Relaxed point defects in SSe3Be4 (Pmn21)

Each is one defect in a periodic cell, named by the atoms that it adds and removes. Nearby atoms may have rearranged, and its site needn't be the most stable one. Unless it was free, the lattice is the bulk crystal's, which may come from another functional.

S in place of one Be atom (Be31S9Se24, charge -1, atomic moments summing to 0.7 μB), loosely relaxed in r2SCAN:
64
Lattice="7.1751 6.2138 -5.9172 7.1751 -6.2138 -5.9172 -7.1751 6.2138 -5.9172" pbc="T T T"
Be 7.177 5.245 -15.613
Se 5.357 4.161 -14.844
Se 8.998 4.16 -14.846
S 3.605 7.314 -14.776
Be 3.505 1.011 -12.688
Be 10.846 1.01 -12.687
Be 5.326 3.953 -12.664
Be 9.028 3.956 -12.666
Be 7.177 0.908 -12.557
Be 3.634 7.305 -12.647
Be 1.711 10.396 -12.566
Be 1.75 4.221 -12.533
Se 1.778 8.267 -11.856
Se 5.299 1.898 -11.843
Se 9.055 1.901 -11.842
Se 1.804 2.116 -11.803
S 7.177 4.244 -11.843
S 0.002 5.192 -11.82
Se 3.64 5.212 -11.84
S 0.002 11.406 -11.833
Be 7.175 -1.003 -9.698
Be 0 5.191 -9.688
Be 7.172 5.449 -9.673
Be 3.584 -0.885 -9.594
Be 10.769 -0.886 -9.593
Be -1.797 2.053 -9.565
Be 1.8 2.053 -9.565
Be 5.302 2.086 -9.597
Be 9.05 2.087 -9.596
Be 3.6 5.288 -9.594
Be -1.866 8.268 -9.623
Be 1.867 8.267 -9.623
Se 0.001 1.039 -8.879
S 3.572 1.1 -8.858
Se 7.176 1.066 -8.89
Se -1.8 4.195 -8.864
Se 1.8 4.195 -8.864
Se 5.403 4.226 -8.89
Se 8.948 4.227 -8.889
Se 0 7.261 -8.874
S 3.597 7.283 -8.881
Se 5.367 -1.966 -8.845
Se 8.985 -1.965 -8.846
Be 3.541 1.09 -6.729
Be 5.43 -1.993 -6.615
Be 7.175 0.951 -6.648
Be -1.748 4.214 -6.627
Be 1.75 4.213 -6.627
Be 5.467 4.183 -6.649
Be 7.175 -5.184 -6.532
Se 5.371 -4.098 -5.885
Se 3.539 -1.005 -5.924
Se 5.397 2.055 -5.938
Se -3.63 5.203 -5.917
S 0.001 5.17 -5.908
Se 3.632 5.201 -5.915
Se -1.883 2.197 -5.829
Se 1.882 2.195 -5.83
S -0.008 0.043 -5.69
Be 3.575 -0.925 -3.678
Be -1.878 2.141 -3.638
Be 1.88 2.141 -3.64
S 3.58 1.069 -2.964
Se 0.001 1.218 -2.781

S in place of one Be atom (Be31S9Se24, charge -3, atomic moments summing to 0.7 μB), loosely relaxed in r2SCAN:
64
Lattice="7.1751 6.2138 -5.9172 7.1751 -6.2138 -5.9172 -7.1751 6.2138 -5.9172" pbc="T T T"
Be 7.174 5.311 -14.878
Se 5.331 4.105 -14.789
Se 9.018 4.105 -14.79
S 3.624 7.284 -14.795
S 7.176 6.07 -12.93
Be 3.561 1.006 -12.703
Be 10.788 1.006 -12.703
Be 1.782 4.224 -12.593
Be 5.666 4.589 -12.579
Be 8.686 4.582 -12.578
Be 3.615 7.361 -12.637
Be 7.174 0.922 -12.504
Be 1.689 10.389 -12.512
Se 5.302 1.897 -11.858
Se 9.047 1.898 -11.859
Se 1.82 2.119 -11.942
Se 3.64 5.269 -11.841
Se 1.753 8.263 -11.83
S 7.174 4.163 -11.251
Be 7.175 -1.017 -9.738
Be 5.289 2.017 -9.658
Be 9.059 2.017 -9.658
Be -1.9 2.135 -9.702
Be 1.899 2.135 -9.702
Be -0.001 5.188 -9.72
Be 3.556 -0.913 -9.606
Be 10.794 -0.913 -9.606
Be 3.61 5.301 -9.61
Be -1.856 8.237 -9.604
Be 1.854 8.237 -9.604
Be 7.174 5.066 -9.489
Se -0.001 1.261 -9.274
Se 5.373 -2.004 -8.898
Se 8.977 -2.004 -8.897
Se 7.174 1.036 -8.889
S 3.55 1.069 -8.878
Se -1.816 4.218 -8.903
Se 1.815 4.219 -8.903
Se 0 7.232 -8.865
S 3.601 7.271 -8.906
Se 5.292 4.111 -8.789
Se 9.057 4.111 -8.789
Be 7.175 -5.269 -6.696
Be 5.392 -1.99 -6.676
Be 7.175 0.945 -6.65
Be 3.559 1.147 -6.719
Be -1.789 4.201 -6.619
Be 1.788 4.201 -6.619
Be 5.484 4.175 -6.594
Se 5.354 -4.095 -6.025
S 7.174 5.191 -6.003
S 7.174 -1.045 -5.938
Se 3.534 -0.945 -5.924
Se 5.421 2.049 -5.913
Se -1.864 2.189 -5.912
Se 1.863 2.189 -5.912
S 0 5.145 -5.934
Se -3.657 5.212 -5.908
Se 3.656 5.213 -5.907
Be -1.881 2.092 -3.759
Be 1.88 2.092 -3.758
Be 3.564 -0.912 -3.692
Se -0.001 1.024 -3.036
S 3.573 1.058 -2.989

Be in place of one S atom (Be33S7Se24, charge +2), loosely relaxed in r2SCAN:
64
Lattice="7.1751 6.2138 -5.9172 7.1751 -6.2138 -5.9172 -7.1751 6.2138 -5.9172" pbc="T T T"
Be 7.175 5.156 -15.626
Se 5.377 4.165 -14.798
Se 8.974 4.165 -14.799
Be 3.699 1.021 -12.728
Be 10.651 1.021 -12.728
Be 3.599 7.288 -12.681
Be 7.175 0.947 -12.584
Be 1.86 4.179 -12.609
Be 5.453 4.193 -12.573
Be 8.898 4.194 -12.573
Be 1.744 10.422 -12.578
Se 5.392 2.083 -11.853
Se 8.958 2.083 -11.853
Se 1.751 2.078 -11.795
Se 3.581 5.233 -11.829
S 7.176 5.184 -11.84
Se 1.812 8.297 -11.834
Be -0.002 3.467 -11.377
Be 7.175 -1.042 -9.694
Be -0.002 5.142 -9.679
Be 7.175 5.168 -9.719
Be 3.578 -0.931 -9.597
Be 10.772 -0.931 -9.597
Be 5.303 2.067 -9.616
Be 9.047 2.067 -9.617
Be 3.595 5.282 -9.597
Be -1.851 8.275 -9.594
Be 1.85 8.275 -9.594
Be -1.862 2.025 -9.512
Be 1.862 2.026 -9.511
Se 5.381 -2.04 -8.865
Se 8.97 -2.041 -8.866
Se 0 1.002 -8.855
Se 7.175 1.043 -8.905
S 3.596 1.054 -8.88
S 10.754 1.054 -8.881
Se -1.803 4.155 -8.882
Se 1.802 4.156 -8.883
Se 5.374 4.169 -8.887
Se 8.977 4.169 -8.887
Se 0 7.206 -8.939
S 3.585 7.278 -8.89
Be 3.576 1.074 -6.764
Be 7.175 1.383 -6.789
Be 7.175 -5.337 -6.683
Be 5.322 -2.031 -6.688
Be 5.431 4.208 -6.66
Be 0 0.961 -6.613
Be -1.716 4.188 -6.613
Be 1.717 4.189 -6.614
Se 5.424 -4.138 -5.877
Se 3.595 -0.981 -5.911
Se -1.792 2.078 -5.911
Se 1.793 2.079 -5.912
Se 5.363 2.083 -5.917
Se -3.592 5.23 -5.921
S 0 5.189 -5.905
Se 3.592 5.23 -5.92
S 7.175 5.159 -5.922
Be 3.58 -0.932 -3.68
Be -1.848 2.052 -3.679
Be 1.849 2.052 -3.68
Se 0 1.021 -2.963
S 3.59 1.065 -2.972

Be in place of one S atom (Be33S7Se24, charge +4), relaxed in r2SCAN:
64
Lattice="7.1751 6.2138 -5.9172 7.1751 -6.2138 -5.9172 -7.1751 6.2138 -5.9172" pbc="T T T"
Be 7.175 5.122 -15.711
Se 5.383 4.196 -14.829
Se 8.968 4.196 -14.828
Be 2.204 4.015 -12.774
Be 3.755 0.99 -12.743
Be 10.595 0.99 -12.743
Be 3.579 7.312 -12.705
Be 5.479 4.227 -12.603
Be 8.872 4.228 -12.603
Be 1.75 10.436 -12.609
Be 7.175 1.012 -12.537
Se 5.384 2.124 -11.86
Se 8.967 2.124 -11.86
S 7.175 5.222 -11.877
Se 1.739 2.124 -11.814
Se 3.615 5.267 -11.843
Se 1.814 8.321 -11.843
Be 0.001 2.544 -10.508
Be 7.175 -1.011 -9.68
Be 7.175 5.182 -9.747
Be 3.573 -0.928 -9.637
Be 10.778 -0.928 -9.638
Be 5.329 2.095 -9.64
Be 9.022 2.095 -9.64
Be 3.628 5.314 -9.618
Be -1.867 8.304 -9.611
Be 1.867 8.304 -9.611
Be -2 2.025 -9.503
Be 2 2.024 -9.503
Be -0.001 5.222 -9.059
Se 5.364 -2.048 -8.923
Se 8.986 -2.047 -8.925
Se 0 1.018 -8.91
S 3.65 1.045 -8.891
S 10.701 1.045 -8.892
Se 7.176 1.063 -8.914
Se -1.826 4.157 -8.892
Se 1.825 4.156 -8.894
Se 5.377 4.186 -8.911
Se 8.974 4.187 -8.911
Se 0 7.307 -8.881
S 3.581 7.292 -8.901
Be 4.972 -2.199 -6.855
Be 3.596 1.098 -6.787
Be 7.175 1.51 -6.831
Be 5.426 4.223 -6.691
Be 0.001 1.01 -6.557
Be -1.729 4.193 -6.582
Be 1.728 4.193 -6.583
S 7.175 5.184 -5.974
Se 5.437 -4.089 -5.896
Se 3.561 -0.947 -5.926
Se -1.803 2.089 -5.938
Se 1.804 2.089 -5.937
Se 5.362 2.107 -5.926
Se -3.588 5.235 -5.945
S 0 5.211 -5.912
Se 3.588 5.235 -5.946
Be 3.547 -0.9 -3.701
Be -1.855 2.045 -3.713
Be 1.855 2.045 -3.712
Se 0 1.039 -3.013
S 3.594 1.078 -2.984
Be 0.001 0.882 -0.85

Be in place of one S atom (Be33S7Se24, charge -2), loosely relaxed in r2SCAN:
64
Lattice="7.1751 6.2138 -5.9172 7.1751 -6.2138 -5.9172 -7.1751 6.2138 -5.9172" pbc="T T T"
Be 7.175 5.177 -15.622
Se 5.393 4.158 -14.783
Se 8.957 4.158 -14.783
S 3.603 7.272 -14.784
Be 3.563 1.124 -12.665
Be 10.79 1.125 -12.665
Be 1.753 4.451 -12.688
Be 7.176 0.957 -12.586
Be 3.579 7.315 -12.626
Be 5.462 4.196 -12.539
Be 8.887 4.197 -12.538
Be 1.729 10.347 -12.518
Se 5.396 2.071 -11.81
Se 8.956 2.071 -11.81
Se 1.764 2.208 -11.838
Se 3.659 5.236 -11.829
S 7.174 5.193 -11.822
Se 1.796 8.265 -11.821
S 0 11.412 -11.829
Be -0.006 4.368 -11.626
Be 7.176 -1.082 -9.772
Be -0.001 5.126 -9.727
Be 7.175 5.167 -9.684
Be 3.549 -0.926 -9.615
Be 10.801 -0.926 -9.614
Be -1.863 2.101 -9.59
Be 1.864 2.101 -9.591
Be 3.591 5.259 -9.586
Be -1.853 8.252 -9.641
Be 1.855 8.253 -9.641
Be 5.345 1.99 -9.544
Be 9.006 1.991 -9.544
Se 5.319 -2.065 -8.982
Se 9.031 -2.065 -8.98
Se 0 1.039 -8.878
S 3.573 1.058 -8.868
Se 5.394 4.137 -8.862
Se 8.956 4.137 -8.861
Se 0.001 7.21 -8.889
S -3.591 7.265 -8.87
S 3.593 7.266 -8.869
Se 7.176 0.893 -8.808
Se -1.829 4.17 -8.807
Se 1.829 4.17 -8.808
Be 5.418 -1.757 -6.775
Be 7.174 -0.327 -6.802
Be 3.596 1.102 -6.71
Be 7.177 -5.205 -6.605
Be 0.001 0.978 -6.636
Be 5.446 4.133 -6.602
Be -1.774 4.205 -6.62
Be 1.774 4.206 -6.621
S 0 5.18 -5.956
Se 5.417 -4.002 -5.92
Se 3.514 -0.977 -5.913
Se -1.777 2.085 -5.918
Se 1.778 2.087 -5.918
Se 5.379 2.052 -5.903
Se -3.637 5.266 -5.92
Se 3.639 5.267 -5.919
Be 3.584 -0.956 -3.669
Be -1.876 2.04 -3.694
Be 1.877 2.04 -3.694
Se 0 1.031 -2.938

Be in place of one S atom (Be33S7Se24, charge -4), loosely relaxed in r2SCAN:
64
Lattice="7.1751 6.2138 -5.9172 7.1751 -6.2138 -5.9172 -7.1751 6.2138 -5.9172" pbc="T T T"
Be 7.175 5.151 -15.615
Se 5.376 4.153 -14.777
Se 8.975 4.154 -14.775
S 3.575 7.249 -14.772
Be 1.199 4.509 -12.792
Be 3.564 1.045 -12.642
Be 10.787 1.044 -12.642
Be 3.542 7.231 -12.605
Be 7.175 0.99 -12.549
Be 5.423 4.21 -12.515
Be 8.924 4.211 -12.514
Be 1.763 10.367 -12.5
Se 1.807 2.021 -11.828
Se 5.373 2.075 -11.823
Se 8.977 2.075 -11.824
Se 3.6 5.174 -11.828
S 7.174 5.157 -11.817
Se 1.803 8.309 -11.827
S -0.001 11.358 -11.82
Be -0.007 5.173 -11.51
Be 7.175 -1.07 -9.816
Be 7.175 5.157 -9.681
Be 3.591 -0.944 -9.599
Be 10.758 -0.944 -9.598
Be -1.874 2.03 -9.636
Be 1.876 2.028 -9.636
Be 5.314 2.036 -9.594
Be 9.037 2.037 -9.595
Be 0.001 5.143 -9.572
Be 3.568 5.249 -9.629
Be -1.845 8.241 -9.635
Be 1.847 8.243 -9.636
Se 5.38 -2.072 -8.966
Se 8.97 -2.072 -8.964
Se 7.176 0.996 -8.977
Se 0.001 1.002 -8.866
S 3.602 1.034 -8.854
Se 5.375 4.152 -8.854
Se 8.976 4.152 -8.854
S -3.581 7.247 -8.869
S 3.582 7.247 -8.869
Se -1.824 4.115 -8.815
Se 1.825 4.114 -8.815
Se 0.002 7.249 -8.813
Be 5.97 -1.715 -6.877
Be 7.174 0.291 -6.904
Be 3.635 1.018 -6.687
Be 7.176 -5.259 -6.552
Be 0 0.927 -6.628
Be -1.76 4.128 -6.634
Be 1.761 4.129 -6.634
Be 5.411 4.152 -6.584
S 0.001 5.154 -5.985
Se 5.37 -4.193 -5.913
Se 3.573 -1.039 -5.911
Se -1.779 2.025 -5.906
Se 1.781 2.026 -5.907
Se 5.376 2.093 -5.909
Se -3.558 5.212 -5.907
Se 3.559 5.212 -5.905
Be 3.607 -0.965 -3.713
Be -1.862 2.019 -3.678
Be 1.863 2.019 -3.677
Se 0.001 1.006 -2.926

Be in place of one S atom (Be33S7Se24, charge +3, atomic moments summing to 0.4 μB), relaxed in r2SCAN:
64
Lattice="7.1751 6.2138 -5.9172 7.1751 -6.2138 -5.9172 -7.1751 6.2138 -5.9172" pbc="T T T"
Be 7.175 5.171 -15.683
Se 5.391 4.191 -14.817
Se 8.96 4.19 -14.817
Be 3.721 1.006 -12.726
Be 10.628 1.005 -12.726
Be 2.096 4.032 -12.703
Be 3.585 7.303 -12.698
Be 7.175 0.963 -12.574
Be 5.473 4.211 -12.592
Be 8.877 4.212 -12.592
Be 1.748 10.435 -12.596
Se 5.395 2.101 -11.865
Se 8.955 2.101 -11.865
S 7.175 5.215 -11.87
Se 1.753 2.091 -11.812
Se 3.602 5.252 -11.835
Se 1.813 8.315 -11.84
Be 0 3.043 -10.611
Be 7.175 -1.025 -9.682
Be 7.175 5.183 -9.739
Be 3.574 -0.933 -9.617
Be 10.776 -0.933 -9.617
Be 5.32 2.083 -9.637
Be 9.03 2.083 -9.637
Be 3.61 5.3 -9.606
Be -1.847 8.289 -9.602
Be 1.848 8.289 -9.602
Be -1.959 2.034 -9.53
Be 1.959 2.034 -9.529
Be 0 5.147 -9.511
Se 5.372 -2.05 -8.894
Se 8.979 -2.05 -8.894
S 3.629 1.048 -8.89
S 10.722 1.048 -8.89
Se 0 1.076 -8.927
Se 7.175 1.055 -8.91
Se -1.826 4.151 -8.857
Se 1.826 4.151 -8.857
Se 5.376 4.181 -8.904
Se 8.974 4.181 -8.904
Se 0 7.223 -8.928
S 3.58 7.287 -8.894
Be 5.079 -2.182 -6.786
Be 3.59 1.089 -6.781
Be 7.175 1.472 -6.817
Be 7.175 -5.317 -6.723
Be 5.427 4.221 -6.679
Be 0 1 -6.615
Be -1.721 4.185 -6.58
Be 1.722 4.185 -6.579
S 7.175 5.181 -5.957
Se 5.423 -4.123 -5.896
Se 3.574 -0.962 -5.918
Se -1.798 2.077 -5.928
Se 1.799 2.077 -5.927
Se 5.362 2.101 -5.922
Se -3.586 5.229 -5.93
S 0 5.194 -5.899
Se 3.587 5.229 -5.93
Be 3.565 -0.914 -3.689
Be -1.852 2.041 -3.7
Be 1.852 2.041 -3.699
Se 0 1.033 -2.987
S 3.596 1.074 -2.976

Be in place of one S atom (Be33S7Se24, charge +1, atomic moments summing to 0.5 μB), loosely relaxed in r2SCAN:
64
Lattice="7.1751 6.2138 -5.9172 7.1751 -6.2138 -5.9172 -7.1751 6.2138 -5.9172" pbc="T T T"
Be 7.175 5.164 -15.617
Se 5.387 4.148 -14.791
Se 8.963 4.148 -14.791
Be 3.633 1.071 -12.706
Be 10.717 1.071 -12.706
Be 1.745 4.234 -12.692
Be 3.594 7.276 -12.674
Be 7.175 0.937 -12.604
Be 5.433 4.194 -12.561
Be 8.918 4.194 -12.561
Be 1.734 10.421 -12.574
Se 5.389 2.077 -11.852
Se 8.961 2.077 -11.852
Se 1.741 2.128 -11.78
Se 3.536 5.221 -11.838
S 7.175 5.183 -11.838
Se 1.801 8.289 -11.834
Be -0.001 3.687 -11.488
Be 7.175 -1.052 -9.73
Be 7.175 5.173 -9.715
Be 3.558 -0.932 -9.603
Be 10.792 -0.932 -9.602
Be 5.306 2.056 -9.612
Be 9.045 2.056 -9.612
Be 0.001 4.983 -9.642
Be 3.581 5.274 -9.59
Be -1.834 8.245 -9.588
Be 1.834 8.245 -9.588
Be -1.861 2.05 -9.519
Be 1.861 2.05 -9.519
Se 5.364 -2.044 -8.934
Se 8.986 -2.044 -8.933
Se 0 1.011 -8.856
S 3.597 1.046 -8.875
Se 7.175 1.022 -8.902
S 10.754 1.046 -8.875
Se 5.379 4.167 -8.889
Se 8.971 4.167 -8.889
Se 0 7.144 -8.948
S 3.587 7.274 -8.882
Se -1.845 4.141 -8.807
Se 1.846 4.141 -8.806
Be 5.431 -1.98 -6.776
Be 3.582 1.062 -6.757
Be 7.175 1.277 -6.764
Be 5.441 4.207 -6.656
Be 7.175 -5.288 -6.64
Be 0 0.961 -6.621
Be -1.752 4.188 -6.597
Be 1.753 4.188 -6.596
Se 5.434 -4.086 -5.864
Se 3.64 -0.993 -5.921
Se -1.797 2.067 -5.902
Se 1.797 2.067 -5.901
Se 5.375 2.074 -5.917
S 0.001 5.18 -5.923
S 7.175 5.172 -5.919
Se -3.619 5.251 -5.916
Se 3.62 5.25 -5.914
Be 3.594 -0.94 -3.673
Be -1.853 2.04 -3.68
Be 1.853 2.04 -3.679
S 3.588 1.06 -2.965
Se 0 1.022 -2.943

Be in place of one S atom (Be33S7Se24, charge -1, atomic moments summing to 0.5 μB), loosely relaxed in r2SCAN:
64
Lattice="7.1751 6.2138 -5.9172 7.1751 -6.2138 -5.9172 -7.1751 6.2138 -5.9172" pbc="T T T"
Be 7.169 5.163 -15.625
Se 5.382 4.134 -14.792
Se 8.959 4.146 -14.806
S 3.618 7.277 -14.795
Be 3.623 1.034 -12.675
Be 10.845 1.157 -12.656
Be 7.212 0.942 -12.568
Be 8.84 4.172 -12.565
Be 3.564 7.286 -12.644
Be 1.756 4.193 -12.48
Be 5.43 4.17 -12.547
Be 1.722 10.315 -12.538
Se 1.866 2.04 -11.827
Se 5.42 2.047 -11.828
Se 8.993 2.063 -11.814
Se 3.613 5.21 -11.812
S 7.145 5.176 -11.832
Se 1.747 8.204 -11.834
S 0.007 11.394 -11.833
Be 7.186 -1.064 -9.741
Be 0.109 5.142 -9.714
Be 7.189 5.158 -9.696
Be 3.55 -0.94 -9.645
Be 10.779 -0.937 -9.582
Be 5.343 2 -9.583
Be 9.027 2.009 -9.555
Be -1.828 2.108 -9.593
Be 1.886 2.05 -9.591
Be 3.62 5.259 -9.57
Be -1.836 8.216 -9.605
Be 1.871 8.245 -9.638
Se 5.329 -2.058 -9.011
Se 8.989 -2.05 -8.86
Se 0.012 1.024 -8.88
S 3.59 1.037 -8.872
Se 5.41 4.13 -8.866
Se 8.978 4.135 -8.87
Se -1.773 4.187 -8.852
Se 0.034 7.206 -8.877
S -3.579 7.252 -8.879
S 3.616 7.268 -8.859
Se 7.164 0.94 -8.842
Se 1.864 4.143 -8.818
Be 5.281 -1.612 -6.893
Be 6.756 0.268 -6.651
Be 3.536 1.09 -6.728
Be 7.217 -5.218 -6.621
Be -0.002 0.965 -6.638
Be 5.483 4.137 -6.626
Be -1.73 4.179 -6.634
Be 1.787 4.218 -6.618
Se 5.53 -3.888 -5.92
Se 3.437 -0.97 -5.926
Se 5.38 1.991 -5.913
Se -1.786 2.062 -5.928
Se 1.772 2.11 -5.897
Se -3.609 5.185 -5.944
S 0.025 5.171 -5.937
Se 3.672 5.265 -5.902
Be 6.974 -1.64 -5.798
Be 3.598 -0.956 -3.678
Be -1.857 2.028 -3.698
Be 1.874 2.063 -3.663
Se 0.012 1.021 -2.949

Be in place of one S atom (Be33S7Se24, charge -3, atomic moments summing to 0.5 μB), loosely relaxed in r2SCAN:
64
Lattice="7.1751 6.2138 -5.9172 7.1751 -6.2138 -5.9172 -7.1751 6.2138 -5.9172" pbc="T T T"
Be 7.175 5.185 -15.624
Se 5.387 4.17 -14.782
Se 8.964 4.17 -14.782
S 3.599 7.277 -14.787
Be 3.586 1.071 -12.66
Be 10.764 1.071 -12.661
Be 1.688 4.406 -12.661
Be 7.175 0.971 -12.573
Be 3.567 7.309 -12.627
Be 5.45 4.198 -12.535
Be 8.9 4.199 -12.534
Be 1.741 10.368 -12.517
Se 1.819 2.149 -11.866
Se 5.394 2.071 -11.81
Se 8.956 2.071 -11.811
Se 3.643 5.229 -11.837
S 7.175 5.181 -11.827
Se 1.804 8.303 -11.82
S 0 11.423 -11.83
Be -0.001 4.44 -11.569
Be 7.175 -1.073 -9.762
Be 0 5.171 -9.727
Be 7.175 5.172 -9.686
Be 3.569 -0.926 -9.609
Be 10.781 -0.926 -9.609
Be 5.349 1.996 -9.551
Be 9.001 1.996 -9.551
Be -1.862 2.112 -9.633
Be 1.862 2.112 -9.633
Be 3.581 5.261 -9.598
Be -1.854 8.262 -9.643
Be 1.855 8.262 -9.643
Se 5.332 -2.068 -8.966
Se 9.018 -2.068 -8.965
Se 0 1.049 -8.895
S 3.576 1.063 -8.871
Se 5.39 4.147 -8.865
Se 8.96 4.147 -8.865
Se 0.001 7.248 -8.864
S -3.583 7.259 -8.874
S 3.583 7.259 -8.873
Se 7.176 0.913 -8.816
Se -1.824 4.173 -8.814
Se 1.824 4.174 -8.815
Be 5.487 -1.808 -6.745
Be 7.175 -0.287 -6.74
Be 3.609 1.096 -6.71
Be 7.176 -5.179 -6.598
Be 0 0.962 -6.649
Be -1.765 4.182 -6.627
Be 1.765 4.182 -6.627
Be 5.434 4.154 -6.6
Se 5.358 -4.065 -5.95
S 0 5.174 -5.954
Se 3.533 -0.984 -5.92
Se -1.77 2.068 -5.921
Se 1.771 2.068 -5.921
Se 5.372 2.089 -5.902
Se -3.597 5.238 -5.915
Se 3.598 5.238 -5.914
Be 3.594 -0.953 -3.682
Be -1.88 2.042 -3.692
Be 1.881 2.042 -3.692
Se 0 1.037 -2.946

Be in place of one Se atom (Be33S8Se23, charge +2), loosely relaxed in r2SCAN:
64
Lattice="7.1751 6.2138 -5.9172 7.1751 -6.2138 -5.9172 -7.1751 6.2138 -5.9172" pbc="T T T"
Be 7.174 5.158 -15.622
Se 8.958 4.146 -14.801
Se 5.371 4.155 -14.8
Be 3.568 0.994 -12.692
Be 10.738 1.044 -12.665
Be 3.564 7.392 -12.733
Be 7.261 0.863 -12.609
Be 5.504 4.217 -12.604
Be 8.902 4.178 -12.572
Be 1.667 4.306 -12.62
Be 1.716 10.372 -12.586
S 7.179 5.185 -11.851
Se 5.34 2.103 -11.806
Se 8.937 2.063 -11.838
Se 3.578 5.151 -11.794
Se 1.769 8.261 -11.84
Be 3.251 2.921 -11.459
Be 7.148 -1.061 -9.712
Be -0.021 5.147 -9.708
Be 7.175 5.147 -9.722
Be 3.565 -0.954 -9.591
Be 10.753 -0.954 -9.591
Be -1.852 2.041 -9.598
Be 1.885 2.042 -9.61
Be 9.015 2.035 -9.604
Be -1.874 8.25 -9.587
Be 1.843 8.254 -9.597
Be 5.33 2.03 -9.512
Be 3.586 5.28 -9.51
Se 0.032 1.029 -8.951
Se 5.358 -2.065 -8.896
Se 8.956 -2.078 -8.863
S 3.579 1.045 -8.885
Se 7.173 0.996 -8.877
S 10.758 1.044 -8.893
Se 1.792 4.138 -8.899
Se 8.959 4.142 -8.89
Se -1.814 4.151 -8.885
Se 5.376 4.152 -8.859
Se -0.014 7.214 -8.882
S 3.574 7.266 -8.873
Be 5.417 -2.034 -6.674
Be 0.006 0.962 -6.677
Be 3.566 1.048 -6.728
Be -1.766 4.19 -6.66
Be 7.153 0.94 -6.64
Be 5.411 4.143 -6.62
Be 1.725 4.151 -6.619
Se 5.391 -4.141 -5.919
S 7.155 -1.071 -5.916
Se 3.577 -1.021 -5.921
Se 5.372 2.043 -5.905
Se -1.812 2.05 -5.939
Se 1.772 2.057 -5.905
S 7.165 5.139 -5.919
Se -3.64 5.224 -5.91
S -0.026 5.15 -5.924
Se 3.57 5.198 -5.909
Be 3.569 -0.96 -3.686
Be -1.885 2.046 -3.695
Be 1.848 2.029 -3.665
Se -0.02 1.005 -2.967
S 3.56 1.045 -2.938
Be -0.329 0.743 -0.851

Be in place of one Se atom (Be33S8Se23, charge +4), relaxed in r2SCAN:
64
Lattice="7.1751 6.2138 -5.9172 7.1751 -6.2138 -5.9172 -7.1751 6.2138 -5.9172" pbc="T T T"
Be 7.156 5.128 -15.649
Se 5.346 4.135 -14.842
Se 8.936 4.146 -14.832
Be 1.633 4.622 -12.757
Be 10.732 1.076 -12.66
Be 5.481 4.216 -12.678
Be 3.567 7.469 -12.75
Be 7.327 0.835 -12.627
Be 8.881 4.16 -12.61
Be 1.674 10.356 -12.632
Se 8.928 2.066 -11.85
S 7.15 5.153 -11.884
Se 1.751 8.268 -11.856
Se 5.204 2.103 -11.808
Se 3.54 5.181 -11.835
Be 4.011 3.485 -10.545
Be 7.209 5.15 -9.793
Be 7.141 -1.078 -9.748
Be -0.064 5.15 -9.743
Be 3.55 -1.005 -9.617
Be 10.745 -0.949 -9.62
Be -1.88 2.047 -9.613
Be 9.023 2.035 -9.63
Be -1.865 8.237 -9.625
Be 1.813 8.273 -9.623
Be 5.371 1.899 -9.493
Be 3.536 5.428 -9.498
Se 1.804 4.129 -8.96
Se 5.357 -2.062 -8.921
Se 8.949 -2.085 -8.904
Se -0.049 0.979 -8.915
S 3.597 0.988 -8.855
Se 7.201 0.974 -8.889
S 10.748 1.04 -8.903
Be 1.826 1.968 -8.914
Se -1.817 4.137 -8.9
Se 5.359 4.14 -8.913
Se 8.944 4.13 -8.919
Se -0.02 7.2 -8.89
S 3.561 7.334 -8.87
Be -3.314 6.987 -6.968
Be 5.393 -2.053 -6.713
Be -0.053 0.923 -6.663
Be 3.579 0.994 -6.694
Be 7.139 0.958 -6.656
Be -1.763 4.158 -6.678
Be 5.352 4.12 -6.56
Be 1.72 4.153 -6.615
Se 3.555 -1.062 -5.951
S -0.03 5.14 -5.955
S 7.123 5.115 -5.957
Se 5.397 -4.144 -5.926
S 7.109 -1.053 -5.94
Se 1.756 2.033 -5.935
Se 5.356 2.03 -5.929
Se -1.811 2.06 -5.94
Se -3.67 5.186 -5.939
Se 3.542 5.21 -5.94
Be 3.563 -1.009 -3.737
Be 1.83 2.003 -3.654
Be -1.88 2.066 -3.717
Se -0.041 0.981 -2.994
S 3.576 1.003 -3.024
Be -0.427 0.688 -0.901

Be in place of one Se atom (Be33S8Se23, charge -2), relaxed in r2SCAN:
64
Lattice="7.1751 6.2138 -5.9172 7.1751 -6.2138 -5.9172 -7.1751 6.2138 -5.9172" pbc="T T T"
Be 7.174 5.167 -15.625
Se 5.365 4.152 -14.785
Se 8.974 4.151 -14.785
Be 3.614 7.277 -12.663
Be 10.866 1.09 -12.647
Be 1.744 4.134 -12.568
Be 7.072 0.981 -12.539
Be 5.392 4.15 -12.526
Be 8.906 4.166 -12.547
Be 1.742 10.338 -12.523
Se 5.188 2.045 -11.845
Se 8.965 2.057 -11.834
S 7.168 5.14 -11.836
Se 3.587 5.251 -11.842
Se 1.793 8.242 -11.823
S 0.03 11.327 -11.833
Be 1.778 2.3 -11.668
Be 7.182 -1.033 -9.715
Be 0.024 5.159 -9.723
Be 7.173 5.157 -9.715
Be 3.588 -0.931 -9.596
Be 10.756 -0.929 -9.603
Be -1.808 2.039 -9.626
Be 1.84 2.003 -9.645
Be 5.258 2.04 -9.626
Be 9.03 2.036 -9.597
Be 3.564 5.27 -9.603
Be -1.891 8.251 -9.579
Be 1.852 8.252 -9.577
Se 5.388 -2.058 -8.869
Se 8.971 -2.02 -8.913
Se 7.151 1.036 -8.887
S 10.78 1.068 -8.889
Se 8.972 4.139 -8.87
Se -1.79 4.158 -8.884
Se 5.367 4.156 -8.879
Se -0.023 7.236 -8.866
S 3.598 7.274 -8.865
Se -0.005 0.993 -8.834
S 3.576 1.036 -8.841
Se 1.796 4.166 -8.844
Be -4.225 7.143 -6.84
Be 3.588 1.041 -6.748
Be 5.502 -2.057 -6.612
Be -0.011 0.93 -6.631
Be 7.154 0.952 -6.633
Be -1.735 4.187 -6.641
Be 1.732 4.231 -6.647
Be 5.455 4.182 -6.64
Se 5.582 -4.164 -5.924
Se 3.595 -1.035 -5.919
S 7.186 -0.998 -5.929
Se -1.77 2.084 -5.906
Se 1.785 2.081 -5.939
Se 5.364 2.077 -5.908
Se -3.6 5.164 -5.913
S -0.022 5.2 -5.92
Se 3.618 5.236 -5.918
Be 3.581 -0.949 -3.688
Be -1.837 2.039 -3.662
Be 1.844 2.065 -3.704
Se 0.021 0.992 -2.987
S 3.544 1.027 -2.999
Be 0.638 0.802 -0.793
